Relaxed structures from a DFT study of these cases:
- rutile TiO2 with 2 Y for Ti and 2 interstitial Li in 8 formula units; lowest arrangement found, stress-free
- anatase TiO2 with 2 Y for Ti and 2 interstitial Li in 8 formula units; lowest arrangement found, stress-free

They can include metastable forms, forms that only their symmetry keeps from distorting, and reference structures, such as a clean host or a free molecule. Many lattices were held, and may come from another functional. Learned potentials proposed many of the starting structures, and made any amorphous part.

A crystal, started in the rutile structure (LiTi3YO8), relaxed in PBEsol with the lattice free:
{"group": "Ima2", "cell": {"a": 6.514, "b": 7.18, "c": 12.412}, "sites": [["Li", "4a", 0, 0, 0.7949], ["O", "4b", 0.25, 0.5627, 0.7503], ["O", "4b", 0.25, 0.5668, 0.004], ["O", "4b", 0.25, 0.5714, 0.2437], ["O", "4b", 0.25, 0.5794, 0.4873], ["O", "8c", 0.0447, 0.2494, 0.3572], ["O", "8c", 0.0455, 0.2357, 0.1398], ["Ti", "4b", 0.25, 0.1833, 0.2467], ["Ti", "4b", 0.25, 0.7304, 0.1326], ["Ti", "4b", 0.25, 0.7334, 0.8883], ["Y", "4b", 0.25, 0.237, 0.999]]}

A crystal, started in the rutile structure (LiTi3YO8), relaxed in r2SCAN+rVV10 with the lattice free:
{"group": "Ima2", "cell": {"a": 6.511, "b": 7.147, "c": 12.471}, "sites": [["Li", "4a", 0, 0, 0.7947], ["O", "4b", 0.25, 0.5619, 0.7509], ["O", "4b", 0.25, 0.5653, 0.0037], ["O", "4b", 0.25, 0.5668, 0.2424], ["O", "4b", 0.25, 0.5813, 0.4883], ["O", "8c", 0.0441, 0.2491, 0.8571], ["O", "8c", 0.0451, 0.2354, 0.1398], ["Ti", "4b", 0.25, 0.1856, 0.2465], ["Ti", "4b", 0.25, 0.7296, 0.133], ["Ti", "4b", 0.25, 0.7318, 0.8886], ["Y", "4b", 0.25, 0.2357, 0.999]]}

A crystal, started in the rutile structure (LiTi3YO8), relaxed in LDA with the lattice free:
{"group": "C2", "cell": {"a": 9.569, "b": 12.21, "c": 6.515, "beta": 132.53}, "sites": [["Li", "2a", 0, 0.7987, 0], ["Li", "2b", 0, 0.7616, 0.5], ["O", "4c", 0.0603, 0.2525, 0.8178], ["O", "4c", 0.0687, 0.5041, 0.8249], ["O", "4c", 0.078, 0.7507, 0.836], ["O", "4c", 0.0793, 0.9976, 0.84], ["O", "4c", 0.2345, 0.1416, 0.6894], ["O", "4c", 0.2399, 0.8607, 0.694], ["O", "4c", 0.242, 0.6459, 0.6968], ["O", "4c", 0.2491, 0.359, 0.7054], ["Ti", "4c", 0.1888, 0.2506, 0.441], ["Ti", "4c", 0.2347, 0.6289, 0.9882], ["Ti", "4c", 0.2451, 0.3849, 0.002], ["Y", "4c", 0.2417, 0.0022, 0.4854]]}
